Relaxed structures from a DFT study of an ordered monolayer of the alkene C10H20 (Si-H* + R-CH=CH2 → Si-CH2CH2R*, R = octyl) on Si(111), with one H on each top Si atom

They can include metastable forms, forms that only their symmetry keeps from distorting, and reference structures, such as a clean host or a free molecule. Many lattices were held, and may come from another functional. Learned potentials proposed many of the starting structures, and made any amorphous part.

A slab (20 C, 46 H and 18 Si atoms), relaxed in rev-vdW-DF2 with the first 9 atoms held:
84
Lattice="-5.7655 3.3287 0 -5.7655 -3.3287 0 0 0 42" pbc="T T F"
H -3.844 -2.219 1
H -5.766 1.11 1
H -1.922 1.11 1
Si -3.844 -2.219 2.496
Si -5.766 1.11 2.496
Si -1.922 1.11 2.496
Si -7.687 0 3.28
Si -3.844 0 3.28
Si 0 0 3.28
Si -11.526 0.001 5.635
Si -7.688 -0.013 5.632
Si -3.856 -0.005 5.642
Si -7.686 2.211 6.392
Si -3.843 2.216 6.437
Si -5.776 -1.117 6.458
Si -1.889 -1.075 8.728
Si -9.579 -1.081 8.797
Si -5.767 -1.069 8.83
Si -3.809 -2.177 9.537
Si -1.922 1.105 9.599
Si -5.742 1.17 9.59
H -9.541 1.142 11.052
H -3.256 0.47 11.533
C -2.171 0.659 11.454
C -5.837 0.968 11.495
H -1.716 -0.338 11.574
H -5.361 -0.013 11.688
H -6.913 0.799 11.693
H -4.21 2.081 12.431
H -5.718 2.963 12.407
H -7.937 -0.773 12.527
C -5.298 1.954 12.539
C -7.483 -1.778 12.607
H -6.39 -1.619 12.555
C -5.635 1.417 13.936
H -1.644 -0.076 14.019
H -5.221 0.392 14.023
H -3.162 0.79 14.018
C -2.072 0.938 13.961
H -6.733 1.282 14.003
H -6.273 -1.432 15.118
H -9.835 -0.951 15.091
H -7.796 -0.552 15.115
H -11.348 -0.07 15.084
C -5.162 2.242 15.131
C -7.37 -1.573 15.164
H -1.563 0.081 16.522
H -5.133 0.552 16.48
H -3.076 0.955 16.522
C -1.984 1.1 16.489
H -6.651 1.434 16.475
C -5.553 1.577 16.453
C -7.304 -1.457 17.728
H -6.206 -1.316 17.705
H -9.79 -0.857 17.701
H -7.728 -0.435 17.704
H -11.304 0.02 17.701
C -5.118 2.331 17.711
C -7.706 -2.151 19.028
H -1.522 0.158 19.041
H -5.111 0.588 18.989
H -3.034 1.036 19.042
H -6.632 1.468 18.989
C -5.533 1.612 18.994
C -7.271 -1.404 20.285
H -6.173 -1.265 20.27
H -9.798 -0.87 20.309
H -7.695 -0.381 20.271
H -11.313 0.005 20.31
C -5.125 2.316 20.289
H -5.147 0.521 21.483
H -6.668 1.398 21.482
C -5.573 1.541 21.53
C -7.68 -2.107 21.579
H -1.495 0.204 21.585
H -3.006 1.08 21.584
C -7.247 -1.36 22.839
H -6.152 -1.239 22.877
H -7.686 -0.349 22.875
C -5.203 2.185 22.865
H -4.115 2.291 22.976
H -5.638 3.188 22.965
H -5.565 1.579 23.711
H -7.557 -1.892 23.753

A slab (20 C, 46 H and 18 Si atoms), relaxed in rev-vdW-DF2 with the first 9 atoms held:
84
Lattice="-5.7655 3.3287 0 -5.7655 -3.3287 0 0 0 42" pbc="T T F"
H -3.844 -2.219 1
H -5.766 1.11 1
H -1.922 1.11 1
Si -3.844 -2.219 2.496
Si -5.766 1.11 2.496
Si -1.922 1.11 2.496
Si -7.687 0 3.28
Si -3.844 0 3.28
Si 0 0 3.28
Si -7.684 0.001 5.635
Si -3.843 -0.004 5.635
Si -0.006 0.002 5.638
Si -9.609 -1.108 6.409
Si -5.763 -1.108 6.438
Si -7.691 2.216 6.44
Si -5.754 -1.112 8.8
Si -7.692 2.201 8.803
Si -3.864 2.227 8.754
Si -1.934 1.112 9.53
Si -9.609 1.1 9.603
Si -5.764 1.101 9.582
H -7.706 -2.195 11.043
C -9.655 0.945 11.515
C -5.623 1.261 11.482
H -4.54 1.341 11.691
H -6.018 2.269 11.716
H -4.955 -2.523 11.781
H -9.181 -0.026 11.755
H -2.21 -1.178 12.2
H -3.728 -0.318 12.2
H -5.812 -0.753 12.303
H -7.314 0.144 12.307
C -3.282 -1.299 12.414
C -6.232 0.252 12.465
C -3.493 -1.667 13.885
C -5.933 0.749 13.88
H -8.835 0.655 14.05
H -4.842 0.886 13.957
H -6.337 1.772 13.961
H -4.577 -1.792 14.053
H -1.842 -0.58 14.805
H -3.346 0.306 14.804
C -2.929 -0.706 14.939
H -5.988 -1.078 15.081
H -7.502 -0.193 15.079
C -6.407 -0.057 15.095
C -3.214 -1.188 16.362
C -5.986 0.666 16.376
H -4.894 0.812 16.354
H -6.402 1.687 16.355
H -4.301 -1.317 16.491
H -8.556 1.131 16.495
H -1.589 -0.135 17.35
H -3.108 0.745 17.35
C -2.682 -0.271 17.465
C -6.366 0.01 17.704
H -5.94 -1.011 17.766
H -7.463 -0.13 17.765
H -4.789 0.992 18.801
H -6.296 1.868 18.799
C -2.989 -0.8 18.867
C -5.878 0.852 18.886
H -4.077 -0.936 18.977
H -8.332 1.517 18.978
H -1.376 0.231 19.889
H -2.897 1.112 19.888
C -2.471 0.094 19.994
C -6.206 0.291 20.268
H -5.781 -0.727 20.372
H -7.301 0.156 20.37
H -4.601 1.319 21.28
H -6.109 2.195 21.28
C -2.789 -0.452 21.388
C -5.687 1.185 21.397
H -3.877 -0.589 21.484
H -8.133 1.866 21.487
C -2.275 0.44 22.517
H -1.18 0.558 22.466
H -2.71 1.452 22.456
C -5.996 0.652 22.795
H -5.55 -0.344 22.951
H -7.083 0.547 22.953
H -2.523 0.028 23.508
H -5.607 1.32 23.579

A slab (20 C, 46 H and 18 Si atoms), relaxed in rev-vdW-DF2 with the first 9 atoms held:
84
Lattice="-5.7655 3.3287 0 -5.7655 -3.3287 0 0 0 42" pbc="T T F"
H -3.844 -2.219 1
H -5.766 1.11 1
H -1.922 1.11 1
Si -3.844 -2.219 2.496
Si -5.766 1.11 2.496
Si -1.922 1.11 2.496
Si -7.687 0 3.28
Si -3.844 0 3.28
Si 0 0 3.28
Si -7.69 0.001 5.638
Si -3.839 0.001 5.637
Si -5.765 3.324 5.636
Si -5.763 -1.111 6.412
Si -1.92 -1.109 6.44
Si -3.845 2.217 6.439
Si -5.786 -1.098 8.759
Si -7.675 2.218 8.803
Si -3.838 2.207 8.802
Si -3.855 -2.213 9.539
Si -5.754 1.115 9.595
Si -1.921 1.097 9.595
H -3.865 -2.207 11.056
C -7.531 -2.048 11.495
C -5.836 0.887 11.494
H -6.442 -1.972 11.68
H -7.917 -1.03 11.695
H -5.357 -0.094 11.679
H -6.911 0.712 11.693
H -3.438 0.23 12.448
H -1.945 -0.677 12.458
H -4.233 2.022 12.461
H -5.764 2.86 12.451
C -2.35 0.342 12.558
C -5.317 1.862 12.559
C -1.999 0.941 13.928
C -5.661 1.255 13.928
H -6.666 -2.243 13.967
H -8.18 -1.36 13.97
H -5.238 0.231 13.965
H -6.759 1.101 13.967
H -2.018 -0.839 15.166
H -3.534 0.039 15.167
C -2.441 0.178 15.174
C -5.224 2.016 15.176
H -4.132 2.158 15.172
H -5.65 3.032 15.172
H -5.224 0.259 16.447
H -6.744 1.137 16.449
H -6.687 -2.278 16.452
H -8.207 -1.4 16.454
C -2.02 0.904 16.458
C -5.645 1.283 16.456
H -2.011 -0.832 17.745
H -3.526 0.042 17.746
C -2.433 0.186 17.742
C -5.234 1.994 17.744
H -4.141 2.138 17.751
H -5.656 3.012 17.753
H -6.68 -2.27 19.025
H -8.2 -1.392 19.025
H -5.235 0.236 19.019
C -2.013 0.913 19.022
H -6.755 1.116 19.02
C -5.656 1.261 19.02
H -2.018 -0.846 20.278
H -3.533 0.028 20.278
C -2.44 0.173 20.291
C -5.232 1.995 20.293
H -4.139 2.139 20.284
H -5.653 3.013 20.284
H -6.706 -2.312 21.603
H -8.224 -1.436 21.603
H -5.218 0.268 21.597
C -2.036 0.871 21.591
H -6.735 1.146 21.597
C -5.639 1.291 21.588
C -2.477 0.107 22.843
C -5.201 2.047 22.846
H -2.041 -0.9 22.871
H -3.568 -0.016 22.874
H -4.111 2.172 22.878
H -5.639 3.054 22.879
H -2.174 0.627 23.766
H -5.505 1.521 23.765

A slab (20 C, 48 H and 24 Si atoms), relaxed in rev-vdW-DF2 with the first 12 atoms held:
92
Lattice="-3.8437 6.6574 0 -5.7655 -3.3287 0 0 0 42" pbc="T T F"
H -3.844 -2.219 1
H -5.766 1.11 1
H -1.922 1.11 1
H -3.844 4.438 1
Si -3.844 -2.219 2.496
Si -5.766 1.11 2.496
Si -1.922 1.11 2.496
Si -3.844 4.438 2.496
Si -3.844 0 3.28
Si 0 0 3.28
Si -5.766 3.329 3.28
Si -1.922 3.329 3.28
Si -7.688 0.002 5.636
Si -3.848 -0.001 5.64
Si -5.764 3.327 5.636
Si -3.845 6.652 5.64
Si -5.771 -1.114 6.432
Si -1.927 -1.113 6.432
Si -7.68 2.221 6.437
Si -3.839 2.223 6.435
Si -5.752 -1.127 8.789
Si -1.929 -1.091 8.789
Si -7.662 2.236 8.798
Si -3.815 2.23 8.795
Si -5.735 1.1 9.541
Si -3.835 4.466 9.541
Si -3.832 -2.212 9.608
Si -1.909 1.114 9.606
H -5.707 1.08 11.052
H -3.839 4.497 11.052
C -4.072 -2.247 11.505
C -2.058 0.92 11.502
H -4.979 -2.866 11.634
H -3.047 0.442 11.632
H -4.358 -1.23 11.837
H -1.319 0.163 11.83
H -6.48 2.865 12.034
H -2.688 2.928 12.05
H -6.73 -0.705 12.291
H -5.896 4.512 12.298
C -1.965 2.164 12.393
C -6.788 3.866 12.39
H -3.869 0.453 13.541
H -9.223 3.057 13.536
H -8.038 1.772 13.798
H -4.384 2.118 13.837
C -2.234 1.849 13.871
C -7.195 3.767 13.867
C -8.336 2.785 14.138
H -3.642 -1.885 14.233
H -1.504 1.091 14.219
C -3.652 1.348 14.155
H -2.045 2.755 14.476
H -6.314 3.468 14.466
H -5.401 -0.503 15.263
H -5.043 5.509 15.252
H -3.963 4.136 15.523
C -3.88 0.991 15.623
H -6.04 1.117 15.566
C -8.75 2.736 15.609
H -3.105 0.266 15.944
C -5.262 0.399 15.893
C -4.19 5.164 15.869
H -5.14 -2.894 15.953
H -7.895 2.4 16.226
H -3.731 1.888 16.254
H -1.208 1.827 17.028
H -6.682 4.609 17.006
H -5.622 3.218 17.249
H -7.648 0.11 17.286
C -4.608 5.127 17.339
C -5.486 0.034 17.36
C -6.856 -0.583 17.635
C -5.826 4.247 17.608
H -4.696 -0.67 17.686
H -0.975 -0.499 17.685
H -5.359 0.938 17.986
H -3.758 4.773 17.954
H -2.833 0.871 18.799
H -8.319 3.657 18.776
H -7.241 2.266 19.006
C -7.088 -0.916 19.109
H -3.502 2.495 19.055
C -6.228 4.196 19.083
C -7.44 3.3 19.335
H -2.599 -1.436 19.437
C -2.7 1.805 19.368
H -6.302 -1.613 19.454
H -6.965 0.002 19.714
H -5.369 3.842 19.683
H -2.853 1.574 20.434
H -7.71 3.267 20.403

A slab (20 C, 48 H and 24 Si atoms), relaxed in rev-vdW-DF2 with the first 12 atoms held:
92
Lattice="7.6873 0 0 3.8437 6.6574 0 0 0 42" pbc="T T F"
H 1.922 1.11 1
H 5.766 1.11 1
H 3.844 4.438 1
H 7.687 4.438 1
Si 1.922 1.11 2.496
Si 5.766 1.11 2.496
Si 3.844 4.438 2.496
Si 7.687 4.438 2.496
Si 0 0 3.28
Si 3.844 0 3.28
Si 1.922 3.329 3.28
Si 5.766 3.329 3.28
Si 0.007 0.005 5.643
Si 5.771 3.333 5.643
Si 9.598 3.322 5.63
Si 7.676 6.651 5.63
Si 3.839 2.217 6.392
Si 9.606 5.546 6.392
Si 7.685 2.219 6.465
Si 5.763 5.547 6.465
Si 3.835 2.211 8.732
Si 9.602 5.541 8.732
Si 7.698 2.236 8.841
Si 5.776 5.564 8.842
Si 5.744 1.095 9.51
Si 3.822 4.423 9.51
Si 1.95 1.136 9.618
Si 7.718 4.466 9.617
H 5.619 1.028 11.012
H 3.696 4.354 11.012
C 2.043 1.139 11.536
C 7.811 4.467 11.536
H 6.079 3.168 11.559
H 4.16 6.489 11.562
H 2.855 0.448 11.831
H 8.621 3.773 11.829
H 2.346 2.138 11.902
H 8.118 5.465 11.902
H 7.643 1.49 11.995
H 5.726 4.826 11.998
C 0.705 0.693 12.14
C 6.473 4.025 12.139
H 5.025 2.063 13.294
H 10.79 5.391 13.296
C 0.722 0.281 13.614
C 6.49 3.608 13.612
H 6.249 0.266 13.81
H 7.336 2.92 13.794
H 4.329 3.595 13.808
H 5.414 6.253 13.8
C 5.179 2.911 13.991
C 10.944 6.24 13.993
H 0.897 1.161 14.262
H 6.668 4.485 14.263
H 3.877 0.688 14.958
H 9.644 4.017 14.957
C 5.123 2.389 15.424
C 10.888 5.718 15.426
H 2.974 2.109 15.482
H 8.739 5.436 15.481
H 6.035 1.799 15.636
H 4.112 5.129 15.638
C 3.89 1.523 15.687
C 9.655 4.851 15.688
H 5.144 3.236 16.136
H 10.907 6.565 16.138
H 8.443 2.522 16.605
H 6.52 5.854 16.609
H 1.699 0.567 17.132
C 3.831 0.957 17.105
H 7.463 3.891 17.125
C 9.594 4.283 17.105
C 2.641 0.027 17.342
H 4.769 0.411 17.319
C 8.405 3.353 17.338
H 2.844 3.738 17.319
H 3.798 1.789 17.836
H 9.56 5.114 17.836
H 7.218 0.986 18.244
H 5.298 4.319 18.253
H 6.22 2.326 18.839
C 8.356 2.775 18.753
C 6.441 6.107 18.758
H 4.305 5.661 18.854
C 7.186 1.815 18.97
H 1.621 2.258 18.963
C 5.271 5.148 18.98
H 7.394 5.587 18.963
H 2.543 0.277 19.489
H 8.297 3.603 19.484
H 7.201 1.377 19.98
H 5.289 4.709 19.99

A slab (20 C, 48 H and 24 Si atoms), relaxed in rev-vdW-DF2 with the first 12 atoms held:
92
Lattice="-3.8437 6.6574 0 -5.7655 -3.3287 0 0 0 42" pbc="T T F"
H -3.844 -2.219 1
H -5.766 1.11 1
H -1.922 1.11 1
H -3.844 4.438 1
Si -3.844 -2.219 2.496
Si -5.766 1.11 2.496
Si -1.922 1.11 2.496
Si -3.844 4.438 2.496
Si -3.844 0 3.28
Si 0 0 3.28
Si -5.766 3.329 3.28
Si -1.922 3.329 3.28
Si -3.849 0 5.642
Si -5.766 3.328 5.638
Si -1.924 3.332 5.637
Si -3.846 6.653 5.641
Si -5.772 -1.113 6.432
Si -1.927 -1.111 6.434
Si -7.683 2.222 6.439
Si -3.84 2.224 6.434
Si -5.759 -1.127 8.79
Si -1.934 -1.091 8.792
Si -7.666 2.234 8.801
Si -3.818 2.23 8.795
Si -5.738 1.101 9.544
Si -3.84 4.464 9.545
Si -3.839 -2.213 9.605
Si -1.915 1.113 9.611
H -5.711 1.088 11.054
H -3.838 4.489 11.058
C -4.071 -2.224 11.504
C -2.057 0.931 11.513
H -4.999 -2.806 11.656
H -3.065 0.503 11.667
H -4.313 -1.19 11.819
H -1.35 0.137 11.829
H -6.531 2.85 12.074
H -2.556 2.976 12.076
H -6.618 -0.769 12.288
H -5.885 4.481 12.274
C -1.878 2.166 12.405
C -6.801 3.873 12.396
H -4.027 0.819 13.521
H -9.158 2.951 13.519
C -2.142 1.852 13.884
C -7.205 3.849 13.876
H -7.917 1.808 14.052
H -4.2 2.495 14.059
H -3.699 -1.793 14.171
H -1.522 0.985 14.186
C -3.608 1.571 14.219
C -8.302 2.835 14.213
H -1.801 2.702 14.506
H -6.317 3.63 14.497
H -5.774 0.269 15.277
H -4.986 5.421 15.272
C -3.8 1.067 15.65
C -8.815 2.986 15.644
H -5.341 -2.635 15.783
H -3.266 0.104 15.768
C -5.266 0.889 16.042
H -5.77 1.875 16.019
H -3.792 4.301 15.952
C -4.168 5.342 16.015
H -3.317 1.769 16.357
H -7.976 2.864 16.354
H -7.527 -0.276 17.104
H -6.657 4.688 17.106
H -5.043 -0.779 17.4
C -5.452 0.251 17.419
C -4.723 5.606 17.415
H -1.26 -0.011 17.457
H -5.453 3.609 17.828
C -5.833 4.65 17.845
C -6.907 0.214 17.882
H -7.289 1.251 17.963
H -3.897 5.554 18.15
H -4.847 0.802 18.166
H -3.481 2.473 18.932
H -8.303 3.962 18.96
H -1.028 1.767 19.107
H -2.952 -0.66 19.23
C -7.112 -0.509 19.214
C -6.388 4.968 19.234
C -2.796 2.876 19.699
C -7.47 3.985 19.682
H -7.066 2.961 19.755
H -3.107 3.914 19.905
H -6.445 -0.064 19.978
H -5.558 4.969 19.966
H -2.944 2.289 20.62
H -7.889 4.253 20.665

A slab (20 C, 50 H and 30 Si atoms), relaxed in rev-vdW-DF2 with the first 15 atoms held:
100
Lattice="-7.6874 6.6574 0 -5.7655 -3.3287 0 0 0 42" pbc="T T F"
H -3.844 -2.219 1
H -9.609 1.11 1
H -5.766 1.11 1
H -1.922 1.11 1
H -7.687 4.438 1
Si -3.844 -2.219 2.496
Si -9.609 1.11 2.496
Si -5.766 1.11 2.496
Si -1.922 1.11 2.496
Si -7.687 4.438 2.496
Si -7.687 0 3.28
Si -3.844 0 3.28
Si 0 0 3.28
Si -9.609 3.329 3.28
Si -5.766 3.329 3.28
Si -7.691 -0.002 5.637
Si -3.842 0.002 5.636
Si -9.618 3.336 5.641
Si -5.762 3.327 5.634
Si -7.689 6.647 5.636
Si -5.762 -1.118 6.41
Si -1.926 -1.102 6.45
Si -11.532 2.211 6.439
Si -7.69 2.226 6.412
Si -3.844 2.216 6.442
Si -5.761 -1.126 8.757
Si -1.914 -1.083 8.816
Si -11.537 2.202 8.801
Si -7.687 2.243 8.759
Si -3.833 2.213 8.807
Si -9.587 1.115 9.545
Si -5.783 1.093 9.509
Si -11.523 4.425 9.544
Si -1.9 1.143 9.617
Si -7.697 4.444 9.606
H -5.868 1.025 11.01
H -9.53 1.132 11.054
H -11.548 4.372 11.055
H -3.7 0.039 11.423
C -1.883 1.246 11.53
C -7.806 4.377 11.513
H -6.098 3.034 11.635
H -8.682 3.733 11.723
H -7.477 -1.03 11.823
H -0.998 0.688 11.888
H -8.068 5.38 11.894
C -3.18 0.688 12.153
C -6.551 3.85 12.225
H -3.884 1.518 12.347
H -5.792 4.653 12.256
H -7.612 1.446 12.92
H -4.685 -1.389 12.963
H -2.209 -0.908 13.235
C -2.988 -0.143 13.423
H -8.838 2.569 13.524
C -6.797 3.322 13.644
C -7.819 2.183 13.722
C -4.276 -0.854 13.843
H -5.833 2.962 14.048
H -5.046 -0.107 14.123
H -2.604 0.488 14.247
H -7.118 4.15 14.305
H -5.626 -3.234 14.356
H -8.916 -0.259 14.381
H -10.939 4.117 14.721
C -4.084 -1.855 14.981
H -9.918 0.982 15.148
C -7.815 1.471 15.075
C -8.946 0.456 15.228
H -6.841 0.965 15.217
C -5.337 -2.681 15.272
H -6.184 -2.001 15.492
H -8.634 4.94 15.798
H -3.763 -1.325 15.898
H -4.346 1.355 15.876
H -7.887 2.222 15.885
H -12.002 2.312 16.201
C -12.85 2.99 16.426
C -8.892 -0.316 16.547
H -7.939 -0.878 16.601
C -4.294 2.047 16.74
H -5.245 2.614 16.732
C -8.333 5.487 16.713
H -1.491 -0.494 16.949
H -9.699 3.087 17.238
H -12.561 3.543 17.341
H -5.487 -0.412 17.386
H -8.869 0.402 17.39
H -7.297 3.823 17.621
C -8.147 4.491 17.859
H -3.263 0.646 18.023
C -4.203 1.231 18.03
C -9.398 3.657 18.133
C -5.393 0.294 18.228
H -6.337 0.86 18.287
H -10.249 4.301 18.411
H -7.855 5.039 18.773
H -4.124 1.921 18.891
H -9.239 2.939 18.952
H -5.298 -0.298 19.152

A slab (20 C, 50 H and 30 Si atoms), relaxed in rev-vdW-DF2 with the first 15 atoms held:
100
Lattice="-7.6874 6.6574 0 -5.7655 -3.3287 0 0 0 42" pbc="T T F"
H -3.844 -2.219 1
H -9.609 1.11 1
H -5.766 1.11 1
H -1.922 1.11 1
H -7.687 4.438 1
Si -3.844 -2.219 2.496
Si -9.609 1.11 2.496
Si -5.766 1.11 2.496
Si -1.922 1.11 2.496
Si -7.687 4.438 2.496
Si -7.687 0 3.28
Si -3.844 0 3.28
Si 0 0 3.28
Si -9.609 3.329 3.28
Si -5.766 3.329 3.28
Si -7.699 -0.004 5.637
Si -3.841 0.021 5.638
Si -9.613 3.329 5.634
Si -5.756 3.322 5.642
Si -7.684 6.648 5.632
Si -5.76 -1.109 6.385
Si -1.928 -1.106 6.421
Si -11.527 2.21 6.436
Si -7.686 2.218 6.414
Si -3.842 2.228 6.496
Si -5.784 -1.124 8.719
Si -1.943 -1.102 8.774
Si -11.529 2.201 8.796
Si -7.712 2.199 8.762
Si -3.844 2.234 8.891
Si -3.867 -2.225 9.521
Si -5.792 1.077 9.532
Si -7.711 4.428 9.52
Si -1.898 1.103 9.593
Si -9.611 1.142 9.666
H -3.89 -2.228 11.032
H -5.87 0.978 11.037
H -7.754 4.434 11.03
C -1.539 1.115 11.464
C -9.451 1.519 11.547
H -6.287 -2.648 11.555
H -9.092 2.567 11.552
H -7.197 -1.156 11.778
H -11.59 1.751 11.921
H -8.612 0.92 11.955
H -2.694 -0.637 12.05
H -5.181 2.601 12.145
C -2.479 0.38 12.423
H -3.454 0.903 12.477
C -10.687 1.401 12.454
C -5.153 3.317 12.988
H -7.31 3.375 13.159
H -10.57 2.09 13.314
H -4.28 3.023 13.608
H -6.534 1.01 13.727
H -0.992 -0.406 13.772
C -1.843 0.303 13.816
C -6.435 3.18 13.812
H -3.933 -1.677 13.976
H -7.165 -2.037 14.051
C -6.597 1.815 14.487
H -8.759 1.745 14.563
H -6.456 3.97 14.589
H -10.156 4.425 14.806
C -3.321 -1.527 14.887
C -2.787 -0.095 14.947
H -3.641 0.61 14.972
H -5.745 1.65 15.176
C -7.908 1.691 15.268
H -12.881 3.085 15.307
H -7.921 -0.47 15.459
H -2.258 0.036 15.91
H -8.012 2.568 15.933
C -4.151 -1.865 16.127
C -8.021 0.42 16.11
H -5.042 -1.207 16.157
H -11.395 2.677 16.173
C -12.285 3.335 16.204
H -4.416 3.62 16.181
H -8.546 4.787 16.598
H -7.17 0.376 16.819
C -9.333 0.333 16.892
H -3.561 -1.62 17.031
H -3.48 1.535 17.272
H -7.047 4.217 17.336
H -0.487 0.411 17.545
H -9.471 1.267 17.473
C -7.884 4.924 17.474
C -7.335 6.35 17.46
C -3.642 2.466 17.843
H -5.813 2.262 17.891
H -12.47 3.183 18.357
H -8.573 -0.799 18.566
C -4.97 2.378 18.593
H -9.05 3.55 18.714
C -8.643 4.574 18.751
H -9.488 5.264 18.915
H -5.156 3.289 19.185
H -4.991 1.52 19.282
H -7.986 4.64 19.633

A slab (20 C, 50 H and 30 Si atoms), relaxed in rev-vdW-DF2 with the first 15 atoms held:
100
Lattice="-7.6874 6.6574 0 -5.7655 -3.3287 0 0 0 42" pbc="T T F"
H -3.844 -2.219 1
H -9.609 1.11 1
H -5.766 1.11 1
H -1.922 1.11 1
H -7.687 4.438 1
Si -3.844 -2.219 2.496
Si -9.609 1.11 2.496
Si -5.766 1.11 2.496
Si -1.922 1.11 2.496
Si -7.687 4.438 2.496
Si -7.687 0 3.28
Si -3.844 0 3.28
Si 0 0 3.28
Si -9.609 3.329 3.28
Si -5.766 3.329 3.28
Si -7.69 -0.002 5.634
Si -0.014 -0.002 5.642
Si -5.765 3.321 5.621
Si -9.608 3.351 5.634
Si -3.829 -0.017 5.653
Si -5.768 -1.11 6.434
Si -11.527 2.217 6.375
Si -7.695 2.226 6.401
Si -3.847 2.21 6.416
Si -9.594 5.546 6.522
Si -11.549 2.198 8.705
Si -7.708 2.246 8.745
Si -5.783 -1.113 8.793
Si -3.85 2.209 8.766
Si -9.585 5.548 8.932
Si -9.616 1.113 9.496
Si -5.802 1.126 9.514
Si -11.557 4.391 9.539
Si -1.936 1.153 9.637
Si -7.621 4.415 9.654
H -9.6 1.125 11.006
H -5.887 1.169 11.023
H -11.67 4.241 11.034
H -3.992 0.242 11.303
C -2.127 1.317 11.539
C -7.056 4.329 11.505
H -6.16 4.975 11.536
H -6.679 3.299 11.66
H -8.235 -0.98 11.756
H -2.682 -0.723 11.936
H -6.919 -2.138 12.044
C -3.145 0.274 12.012
H -9.638 3.467 12.027
H -8.399 5.736 12.438
C -7.983 4.737 12.651
H -5.566 -0.643 12.954
C -9.111 3.751 12.96
H -7.988 1.876 13.091
H -4.196 -1.682 13.322
H -10.346 1.177 13.304
C -3.743 0.413 13.414
H -4.266 1.384 13.513
C -4.708 -0.755 13.645
H -9.862 4.263 13.59
H -7.373 4.861 13.567
C -8.667 2.494 13.712
H -2.942 0.407 14.177
C -9.863 1.659 14.176
H -6.521 -2.557 14.337
H -10.621 2.348 14.599
H -8.081 2.806 14.599
H -8.861 -0.165 14.816
H -5.578 2.763 14.981
H -12.682 3.534 15.003
C -5.237 -0.986 15.062
C -5.815 -2.399 15.174
C -9.538 0.605 15.235
H -6.008 -0.235 15.315
H -1.847 -1.062 15.58
H -4.42 -0.859 15.798
C -5.034 3.279 15.797
H -8.984 1.086 16.064
H -5.714 4.079 16.153
H -8.033 5.112 16.371
C -0.757 0.576 16.48
C -8.914 5.776 16.481
H -1.624 1.249 16.63
H -4.172 1.451 16.574
H -6.709 1.336 16.728
H -10.812 3.739 16.755
C -4.788 2.295 16.939
H -5.846 -2.58 17.339
C -6.087 1.756 17.54
H -9.318 3.215 17.564
C -10.176 3.903 17.643
H -4.192 2.789 17.731
C -9.708 5.357 17.718
H -2.894 -0.632 17.834
H -6.666 2.601 17.958
H -5.318 -0.169 18.213
H -10.759 3.611 18.531
C -5.87 0.696 18.617
H -9.089 5.507 18.621
H -6.825 0.322 19.018
H -5.285 1.098 19.461
